Relaxed structures from a DFT study of Hf on Si's site at the antiphase boundary on (110) in SiC (F-43m)

They can include metastable forms and reference structures, such as a clean host or a free molecule. Learned potentials proposed many of the starting structures, and made any amorphous part.

A guest at one site (C176HfSi175), relaxed in r2SCAN:
352
Lattice="6.1609 -8.7129 0 6.1609 8.7129 0 0 0 34.0665" pbc="T T T"
Si 7.701 -6.34 0.624
Si 4.622 -1.975 0.647
Si 10.781 -1.975 0.647
C 3.093 -0.901 0.644
C 6.149 7.812 0.644
Si 4.62 -6.33 0.665
C 6.161 -5.24 0.673
Si 1.54 -1.976 0.654
Si 7.701 -1.973 0.664
C 6.162 -0.884 0.67
C 9.241 -0.884 0.67
Si 4.621 2.383 0.665
Si 7.701 2.384 0.667
C 3.08 3.473 0.673
C 6.161 3.474 0.674
C 9.241 3.474 0.674
C 1.54 1.179 2.041
Si 6.147 -8.535 2.186
Si 3.076 -4.142 2.217
Si 6.136 -4.122 2.208
Si 9.267 -4.122 2.208
C 7.701 -3.059 2.203
C 4.605 -3.037 2.187
Si 3.094 0.178 2.186
Si 6.163 0.206 2.217
Si 9.24 0.206 2.217
C 4.621 1.296 2.203
C 7.701 1.295 2.203
C 10.781 1.296 2.203
Si 6.166 4.57 2.217
C 4.636 5.676 2.187
C 7.701 5.66 2.199
Si 4.582 -6.318 3.74
Si 1.54 -1.967 3.737
Si 4.616 -1.965 3.736
Si 7.701 -1.971 3.739
Si 10.786 -1.965 3.736
Si 4.66 2.395 3.74
Si 7.701 2.386 3.738
Hf 7.701 -6.336 3.753
C 6.002 -5.125 3.781
C 3.079 -0.879 3.772
C 6.161 -0.884 3.774
C 9.242 -0.884 3.774
C 6.187 3.478 3.775
C 9.216 3.478 3.775
C 3.24 3.588 3.781
C 6.163 7.834 3.772
Si 3.075 -4.137 5.331
Si 6.13 -4.11 5.344
Si 9.272 -4.11 5.344
C 7.701 -3.059 5.257
C 4.601 -3.031 5.27
Si 6.163 0.21 5.33
Si 9.24 0.21 5.33
C 4.62 1.294 5.256
C 7.701 1.293 5.254
C 10.783 1.293 5.256
Si 6.166 4.576 5.331
C 4.641 5.682 5.27
C 7.701 5.66 5.257
Si 6.142 -8.54 5.365
Si 3.1 0.173 5.365
C 1.54 1.164 5.443
Si 4.619 -6.337 6.782
Si 7.701 -6.326 6.837
Si 1.54 -1.987 6.793
Si 4.628 -1.986 6.804
Si 7.701 -1.979 6.786
Si 10.774 -1.986 6.804
Si 4.623 2.376 6.782
Si 7.701 2.376 6.78
C 6.155 -5.237 6.916
C 3.097 -0.915 6.946
C 6.162 -0.886 6.916
C 9.24 -0.886 6.916
C 3.086 3.476 6.916
C 6.162 3.471 6.911
C 9.241 3.471 6.911
C 6.144 7.798 6.946
C 6.164 -4.562 8.411
C 3.079 -0.196 8.41
C 6.162 -0.198 8.402
C 9.241 -0.198 8.402
C 3.078 4.151 8.411
C 6.159 4.155 8.401
C 9.243 4.155 8.401
C 6.163 8.517 8.409
Si 4.627 -3.47 8.539
Si 7.701 -3.463 8.535
Si 4.621 0.895 8.533
Si 7.701 0.896 8.53
Si 10.781 0.895 8.533
Si 4.615 5.243 8.539
Si 7.701 5.246 8.534
Si 1.54 0.901 8.559
Si 6.163 -5.66 9.99
Si 3.079 -1.298 9.988
Si 6.161 -1.299 9.982
Si 9.241 -1.299 9.982
Si 3.079 3.053 9.99
Si 6.16 3.056 9.982
Si 9.242 3.056 9.982
Si 6.162 7.415 9.988
C 4.62 -2.38 10.058
C 7.701 -2.381 10.057
C 1.54 1.972 10.083
C 4.621 1.974 10.058
C 7.701 1.975 10.056
C 10.782 1.974 10.058
C 4.622 6.333 10.058
C 7.701 6.332 10.057
C 6.161 -4.559 11.537
C 3.081 -0.205 11.54
C 6.161 -0.203 11.534
C 9.241 -0.203 11.534
C 3.081 4.154 11.537
C 6.161 4.153 11.533
C 9.241 4.153 11.533
C 6.161 8.508 11.54
Si 4.62 -3.472 11.571
Si 7.701 -3.472 11.571
Si 1.54 0.881 11.585
Si 4.621 0.883 11.571
Si 7.701 0.883 11.569
Si 10.782 0.883 11.571
Si 4.621 5.241 11.571
Si 7.701 5.24 11.57
Si 6.161 -5.653 13.089
C 4.621 -2.384 13.104
C 7.701 -2.384 13.103
Si 3.081 -1.298 13.089
Si 6.161 -1.297 13.086
Si 9.241 -1.297 13.086
C 1.54 1.973 13.111
C 4.621 1.972 13.103
C 7.701 1.972 13.101
C 10.782 1.972 13.103
Si 3.08 3.06 13.089
Si 6.161 3.06 13.085
Si 9.241 3.06 13.085
C 4.62 6.328 13.104
C 7.701 6.328 13.103
Si 6.161 7.415 13.089
C 6.161 -4.561 14.63
Si 4.621 -3.473 14.637
Si 7.701 -3.472 14.636
C 3.08 -0.206 14.631
C 6.161 -0.205 14.628
C 9.241 -0.205 14.629
Si 1.54 0.884 14.641
Si 4.621 0.884 14.636
Si 7.701 0.884 14.635
Si 10.782 0.884 14.636
C 3.08 4.152 14.63
C 6.161 4.151 14.629
C 9.241 4.151 14.628
Si 4.621 5.24 14.637
Si 7.701 5.24 14.636
C 6.161 8.507 14.631
Si 6.161 -5.652 16.173
C 4.621 -2.384 16.172
C 7.701 -2.384 16.172
Si 3.081 -1.296 16.173
Si 6.161 -1.296 16.172
Si 9.241 -1.296 16.172
C 1.54 1.972 16.175
C 4.621 1.972 16.172
C 7.701 1.972 16.171
C 10.782 1.972 16.172
Si 3.08 3.061 16.173
Si 6.161 3.061 16.172
Si 9.241 3.061 16.171
C 4.621 6.329 16.172
C 7.701 6.328 16.172
Si 6.161 7.417 16.173
C 6.161 -4.562 17.715
Si 4.621 -3.473 17.708
Si 7.701 -3.472 17.708
C 3.08 -0.206 17.715
C 6.161 -0.205 17.714
C 9.241 -0.205 17.714
Si 1.54 0.884 17.709
Si 4.621 0.884 17.708
Si 7.701 0.884 17.707
Si 10.782 0.884 17.708
C 3.08 4.151 17.715
C 6.161 4.151 17.714
C 9.241 4.151 17.714
Si 4.621 5.24 17.708
Si 7.701 5.24 17.708
C 6.161 8.507 17.715
C 4.621 -2.385 19.24
C 7.701 -2.384 19.24
C 1.54 1.972 19.241
C 4.621 1.972 19.24
C 7.701 1.972 19.24
C 10.782 1.972 19.24
C 4.621 6.328 19.24
C 7.701 6.328 19.24
Si 6.161 -5.653 19.257
Si 3.08 -1.297 19.257
Si 6.161 -1.297 19.257
Si 9.241 -1.297 19.257
Si 3.08 3.059 19.257
Si 6.161 3.059 19.257
Si 9.241 3.059 19.257
Si 6.161 7.416 19.257
C 6.161 -4.56 20.808
Si 4.621 -3.474 20.772
Si 7.701 -3.474 20.772
C 3.08 -0.204 20.808
C 6.161 -0.204 20.808
C 9.241 -0.204 20.808
Si 1.54 0.882 20.772
Si 4.621 0.882 20.772
Si 7.701 0.882 20.772
Si 10.782 0.882 20.772
C 3.08 4.152 20.808
C 6.161 4.152 20.808
C 9.241 4.152 20.808
Si 4.621 5.239 20.772
Si 7.701 5.239 20.772
C 6.161 8.509 20.808
C 4.621 -2.382 22.284
C 7.701 -2.382 22.284
C 1.54 1.974 22.283
C 4.621 1.974 22.284
C 7.701 1.974 22.284
C 10.782 1.974 22.284
C 4.621 6.331 22.284
C 7.701 6.33 22.284
Si 6.161 -5.657 22.358
Si 3.08 -1.301 22.358
Si 6.161 -1.301 22.359
Si 9.241 -1.301 22.359
Si 3.08 3.055 22.358
Si 6.161 3.055 22.359
Si 9.241 3.055 22.359
Si 6.161 7.412 22.358
Si 4.621 -3.465 23.807
Si 7.701 -3.464 23.807
Si 1.54 0.892 23.806
Si 4.621 0.892 23.807
Si 7.701 0.892 23.808
Si 10.782 0.892 23.807
Si 4.621 5.248 23.807
Si 7.701 5.248 23.807
C 6.161 -4.558 23.937
C 3.08 -0.202 23.937
C 6.161 -0.201 23.938
C 9.241 -0.201 23.938
C 3.08 4.155 23.937
C 6.161 4.155 23.937
C 9.241 4.155 23.937
C 6.161 8.511 23.937
C 6.161 -5.246 25.421
C 3.081 -0.89 25.421
C 6.161 -0.89 25.423
C 9.241 -0.89 25.423
C 3.08 3.467 25.421
C 6.161 3.466 25.422
C 9.242 3.466 25.422
C 6.161 7.823 25.421
Si 7.701 -6.339 25.549
Si 4.621 -6.339 25.552
Si 1.54 -1.983 25.552
Si 4.621 -1.983 25.552
Si 7.701 -1.983 25.553
Si 10.782 -1.983 25.552
Si 4.621 2.373 25.552
Si 7.701 2.373 25.553
Si 6.161 -8.503 26.999
Si 3.081 -4.147 27.001
Si 6.161 -4.146 27
Si 9.242 -4.146 27
Si 3.081 0.21 26.999
Si 6.161 0.21 27.002
Si 9.242 0.21 27.002
Si 6.161 4.566 27.001
C 4.621 -3.065 27.075
C 7.701 -3.065 27.076
C 1.54 1.291 27.07
C 4.621 1.291 27.076
C 7.701 1.291 27.077
C 10.782 1.291 27.076
C 4.621 5.647 27.075
C 7.701 5.647 27.075
C 3.081 -0.888 28.549
C 6.161 7.825 28.549
Si 4.621 -6.33 28.588
Si 7.701 -6.33 28.581
C 6.161 -5.243 28.55
Si 1.54 -1.974 28.587
Si 4.621 -1.974 28.587
Si 7.701 -1.973 28.589
Si 10.782 -1.974 28.587
C 6.161 -0.887 28.553
C 9.242 -0.887 28.553
Si 4.621 2.383 28.588
Si 7.701 2.383 28.589
C 3.08 3.47 28.55
C 6.161 3.469 28.553
C 9.242 3.469 28.553
Si 6.161 -8.508 30.099
Si 3.081 -4.151 30.104
Si 6.161 -4.15 30.102
Si 9.242 -4.15 30.102
C 4.621 -3.063 30.118
C 7.701 -3.062 30.121
Si 3.081 0.205 30.099
Si 6.161 0.206 30.105
Si 9.242 0.206 30.105
C 1.54 1.292 30.106
C 4.62 1.293 30.12
C 7.701 1.294 30.122
C 10.782 1.293 30.12
Si 6.161 4.562 30.104
C 4.621 5.65 30.118
C 7.701 5.649 30.119
Si 7.701 -6.331 31.633
C 6.162 -5.242 31.642
C 3.081 -0.888 31.641
C 6.161 -0.885 31.649
C 9.241 -0.885 31.649
C 3.08 3.471 31.642
C 6.161 3.47 31.647
C 9.242 3.47 31.648
C 6.16 7.825 31.641
Si 4.621 -6.331 31.654
Si 1.54 -1.976 31.651
Si 4.622 -1.976 31.651
Si 7.701 -1.974 31.656
Si 10.781 -1.976 31.651
Si 4.62 2.382 31.654
Si 7.701 2.382 31.656
Si 6.161 -8.507 33.18
Si 3.082 -4.153 33.191
Si 6.163 -4.154 33.188
Si 9.24 -4.154 33.188
C 4.625 -3.069 33.185
C 7.701 -3.063 33.193
Si 3.08 0.205 33.18
Si 6.161 0.207 33.193
Si 9.241 0.207 33.193
C 1.54 1.296 33.154
C 4.621 1.296 33.192
C 7.701 1.296 33.194
C 10.782 1.295 33.192
Si 6.16 4.56 33.191
C 4.616 5.644 33.185
C 7.701 5.646 33.188

A guest at one site (C176HfSi175), relaxed in r2SCAN:
352
Lattice="6.1609 -8.7129 0 6.1609 8.7129 0 0 0 34.0665" pbc="T T T"
C 6.161 7.725 0.508
Si 1.552 -1.998 0.635
Si 10.769 -1.998 0.635
Si 4.595 -6.297 0.65
Si 7.727 -6.297 0.65
C 6.161 -5.235 0.672
Si 4.622 -1.974 0.666
Si 7.7 -1.974 0.666
C 3.081 -0.881 0.674
C 6.161 -0.883 0.675
C 9.241 -0.881 0.674
Si 4.625 2.392 0.666
Si 7.696 2.392 0.666
C 3.098 3.502 0.657
C 6.161 3.484 0.673
C 9.224 3.501 0.657
Hf 6.161 -8.522 2.24
Si 3.076 -4.14 2.222
Si 6.161 -4.147 2.221
Si 9.246 -4.14 2.222
C 4.62 -3.059 2.205
C 7.702 -3.059 2.205
Si 3.118 0.219 2.221
Si 6.161 0.209 2.222
Si 9.204 0.219 2.221
C 4.645 1.303 2.205
C 7.677 1.303 2.205
C 1.693 1.412 2.201
C 10.628 1.412 2.201
Si 6.161 4.57 2.223
C 4.625 5.663 2.208
C 7.697 5.663 2.208
Si 4.622 -1.974 3.744
Si 7.7 -1.974 3.744
Si 4.625 2.391 3.744
Si 7.696 2.391 3.744
Si 4.594 -6.297 3.755
Si 7.727 -6.297 3.755
C 6.161 -5.238 3.777
Si 1.554 -2.003 3.783
Si 10.768 -2.003 3.783
C 3.08 -0.884 3.779
C 6.161 -0.885 3.777
C 9.242 -0.884 3.779
C 3.096 3.497 3.794
C 6.161 3.481 3.781
C 9.225 3.497 3.794
C 6.161 7.709 3.972
Si 6.161 -4.143 5.335
C 4.621 -3.063 5.261
C 7.701 -3.063 5.261
Si 3.081 0.213 5.333
Si 6.161 0.212 5.331
Si 9.241 0.213 5.333
C 1.539 1.294 5.257
C 4.621 1.295 5.256
C 7.701 1.295 5.256
C 10.783 1.294 5.257
Si 6.161 4.561 5.347
C 4.607 5.626 5.293
C 7.715 5.626 5.293
Si 6.161 -8.512 5.389
Si 3.084 -4.151 5.354
Si 9.238 -4.151 5.354
Si 4.625 -6.345 6.791
Si 7.696 -6.345 6.791
Si 1.54 -1.981 6.799
Si 4.621 -1.981 6.785
Si 7.701 -1.981 6.785
Si 10.782 -1.981 6.799
Si 4.619 2.369 6.787
Si 7.703 2.369 6.787
C 6.161 -5.246 6.915
C 3.081 -0.887 6.916
C 6.161 -0.887 6.914
C 9.241 -0.887 6.916
C 3.074 3.457 6.927
C 6.161 3.461 6.921
C 9.247 3.457 6.927
C 6.161 7.833 6.963
C 6.161 -4.559 8.402
C 3.079 -0.202 8.404
C 6.161 -0.202 8.402
C 9.243 -0.202 8.404
C 3.079 4.152 8.407
C 6.161 4.153 8.405
C 9.243 4.152 8.407
C 6.161 8.507 8.437
Si 4.621 -3.465 8.532
Si 7.701 -3.465 8.533
Si 1.537 0.889 8.543
Si 4.62 0.89 8.533
Si 7.702 0.89 8.533
Si 10.785 0.889 8.543
Si 4.62 5.247 8.539
Si 7.702 5.247 8.539
Si 6.161 -5.657 9.984
Si 3.08 -1.303 9.984
Si 6.161 -1.302 9.982
Si 9.242 -1.303 9.984
Si 3.081 3.055 9.987
Si 6.161 3.054 9.984
Si 9.241 3.055 9.987
Si 6.161 7.408 9.999
C 4.621 -2.384 10.057
C 7.701 -2.384 10.057
C 1.541 1.975 10.061
C 4.621 1.973 10.057
C 7.701 1.973 10.057
C 10.781 1.975 10.061
C 4.62 6.327 10.063
C 7.702 6.327 10.063
C 6.161 -4.561 11.534
C 3.08 -0.205 11.534
C 6.161 -0.205 11.533
C 9.242 -0.205 11.534
C 3.08 4.151 11.537
C 6.161 4.15 11.536
C 9.242 4.151 11.537
C 6.161 8.508 11.543
Si 4.62 -3.475 11.57
Si 7.701 -3.475 11.57
Si 1.54 0.882 11.573
Si 4.621 0.881 11.57
Si 7.701 0.881 11.57
Si 10.782 0.882 11.573
Si 4.62 5.236 11.574
Si 7.702 5.236 11.574
Si 6.161 -5.654 13.086
C 4.621 -2.386 13.102
C 7.701 -2.386 13.102
Si 3.08 -1.298 13.086
Si 6.161 -1.298 13.085
Si 9.242 -1.298 13.086
C 1.54 1.971 13.104
C 4.621 1.97 13.102
C 7.701 1.97 13.102
C 10.782 1.971 13.104
Si 3.08 3.058 13.087
Si 6.161 3.057 13.086
Si 9.242 3.058 13.087
C 4.621 6.327 13.104
C 7.701 6.327 13.104
Si 6.161 7.415 13.091
C 6.161 -4.563 14.628
Si 4.621 -3.474 14.635
Si 7.701 -3.474 14.635
C 3.08 -0.207 14.628
C 6.161 -0.207 14.628
C 9.242 -0.207 14.628
Si 1.54 0.883 14.636
Si 4.621 0.882 14.635
Si 7.701 0.882 14.635
Si 10.782 0.883 14.636
C 3.08 4.15 14.629
C 6.161 4.149 14.629
C 9.241 4.15 14.629
Si 4.621 5.239 14.636
Si 7.701 5.239 14.636
C 6.161 8.506 14.632
Si 6.161 -5.653 16.171
C 4.621 -2.385 16.171
C 7.701 -2.385 16.17
Si 3.08 -1.297 16.171
Si 6.161 -1.297 16.17
Si 9.241 -1.297 16.171
C 1.54 1.971 16.171
C 4.621 1.971 16.171
C 7.701 1.971 16.171
C 10.782 1.971 16.171
Si 3.08 3.059 16.171
Si 6.161 3.059 16.171
Si 9.241 3.059 16.171
C 4.621 6.327 16.172
C 7.701 6.327 16.172
Si 6.161 7.416 16.173
C 6.161 -4.562 17.713
Si 4.621 -3.473 17.706
Si 7.701 -3.473 17.706
C 3.08 -0.206 17.713
C 6.161 -0.206 17.713
C 9.241 -0.206 17.713
Si 1.54 0.883 17.707
Si 4.621 0.883 17.706
Si 7.701 0.883 17.706
Si 10.782 0.883 17.707
C 6.161 4.15 17.713
C 3.08 4.15 17.713
C 9.241 4.15 17.713
Si 4.621 5.239 17.707
Si 7.701 5.239 17.707
C 6.161 8.507 17.714
C 4.621 -2.385 19.239
C 7.701 -2.385 19.239
C 1.54 1.972 19.239
C 4.621 1.971 19.239
C 7.701 1.971 19.239
C 10.782 1.971 19.239
C 4.621 6.328 19.239
C 7.701 6.328 19.239
Si 6.161 -5.654 19.256
Si 3.08 -1.298 19.256
Si 6.161 -1.298 19.256
Si 9.241 -1.298 19.256
Si 3.08 3.059 19.256
Si 6.161 3.059 19.256
Si 9.241 3.059 19.256
Si 6.161 7.415 19.256
C 6.161 -4.56 20.806
Si 4.621 -3.474 20.771
Si 7.701 -3.474 20.771
C 3.08 -0.204 20.806
C 6.161 -0.204 20.806
C 9.241 -0.204 20.806
Si 1.54 0.882 20.77
Si 4.621 0.882 20.771
Si 7.701 0.882 20.771
Si 10.782 0.882 20.77
C 3.08 4.152 20.806
C 6.161 4.152 20.806
C 9.241 4.152 20.806
Si 4.621 5.238 20.77
Si 7.701 5.238 20.77
C 6.161 8.509 20.806
C 4.621 -2.382 22.283
C 7.701 -2.382 22.283
C 1.54 1.975 22.282
C 4.621 1.974 22.283
C 7.701 1.974 22.283
C 10.782 1.975 22.282
C 4.621 6.331 22.282
C 7.701 6.331 22.282
Si 6.161 -5.657 22.357
Si 3.08 -1.301 22.357
Si 6.161 -1.301 22.357
Si 9.242 -1.301 22.357
Si 3.08 3.056 22.356
Si 6.161 3.055 22.357
Si 9.241 3.056 22.356
Si 6.161 7.412 22.355
Si 4.621 -3.464 23.806
Si 7.701 -3.464 23.806
Si 1.54 0.893 23.804
Si 4.621 0.892 23.806
Si 7.701 0.892 23.806
Si 10.782 0.893 23.804
Si 4.621 5.249 23.805
Si 7.701 5.249 23.805
C 6.161 -4.557 23.935
C 3.08 -0.201 23.935
C 6.161 -0.201 23.936
C 9.242 -0.201 23.935
C 3.08 4.155 23.935
C 6.161 4.155 23.935
C 9.241 4.155 23.935
C 6.161 8.512 23.932
C 6.161 -5.244 25.421
C 3.08 -0.889 25.421
C 6.161 -0.889 25.421
C 9.241 -0.889 25.421
C 3.08 3.468 25.419
C 6.161 3.467 25.42
C 9.242 3.468 25.419
C 6.161 7.825 25.415
Si 4.621 -6.338 25.549
Si 7.701 -6.338 25.549
Si 1.54 -1.982 25.548
Si 10.782 -1.982 25.548
Si 4.621 -1.982 25.551
Si 7.701 -1.982 25.551
Si 4.62 2.374 25.551
Si 7.701 2.374 25.551
Si 6.161 -8.501 26.991
Si 3.081 -4.145 26.998
Si 6.161 -4.144 27
Si 9.241 -4.145 26.998
Si 3.08 0.211 26.999
Si 6.161 0.211 27.001
Si 9.242 0.211 26.999
Si 6.161 4.567 26.998
C 4.62 -3.063 27.075
C 7.701 -3.063 27.075
C 1.54 1.293 27.072
C 4.621 1.292 27.075
C 7.701 1.292 27.075
C 10.782 1.293 27.072
C 4.62 5.648 27.07
C 7.701 5.648 27.07
C 3.08 3.471 28.548
C 6.161 3.47 28.55
C 9.241 3.471 28.548
C 6.161 7.826 28.535
Si 4.62 -6.327 28.584
Si 7.701 -6.327 28.583
C 6.161 -5.24 28.551
Si 1.54 -1.973 28.581
Si 4.621 -1.971 28.587
Si 7.701 -1.971 28.587
Si 10.782 -1.973 28.581
C 3.08 -0.885 28.55
C 6.161 -0.885 28.552
C 9.242 -0.885 28.55
Si 4.62 2.384 28.587
Si 7.701 2.384 28.587
Si 6.161 -8.504 30.079
Si 3.081 -4.15 30.099
Si 6.161 -4.147 30.103
Si 9.24 -4.15 30.099
C 4.621 -3.06 30.121
C 7.701 -3.06 30.121
Si 3.08 0.209 30.102
Si 6.161 0.209 30.104
Si 9.242 0.209 30.102
C 1.539 1.296 30.113
C 4.62 1.295 30.12
C 7.701 1.295 30.12
C 10.783 1.296 30.113
Si 6.161 4.563 30.1
C 4.62 5.65 30.113
C 7.702 5.65 30.113
Si 4.622 -6.33 31.648
Si 7.7 -6.33 31.648
C 6.161 -5.239 31.647
Si 1.54 -1.971 31.642
Si 10.782 -1.971 31.642
C 3.08 -0.881 31.647
C 6.161 -0.88 31.65
C 9.242 -0.881 31.647
C 3.077 3.468 31.639
C 6.161 3.47 31.644
C 9.245 3.468 31.639
C 6.161 7.833 31.606
Si 4.621 -1.97 31.654
Si 7.701 -1.97 31.655
Si 4.62 2.383 31.653
Si 7.702 2.383 31.653
Si 6.161 -8.513 33.146
Si 3.08 -4.148 33.175
Si 6.161 -4.146 33.19
Si 9.241 -4.148 33.175
C 4.621 -3.059 33.191
C 7.701 -3.059 33.191
Si 3.081 0.209 33.193
Si 6.161 0.209 33.196
Si 9.241 0.209 33.193
C 1.54 1.299 33.191
C 4.621 1.299 33.196
C 7.701 1.299 33.196
C 10.782 1.299 33.191
Si 6.161 4.563 33.184
C 4.61 5.638 33.167
C 7.712 5.638 33.167
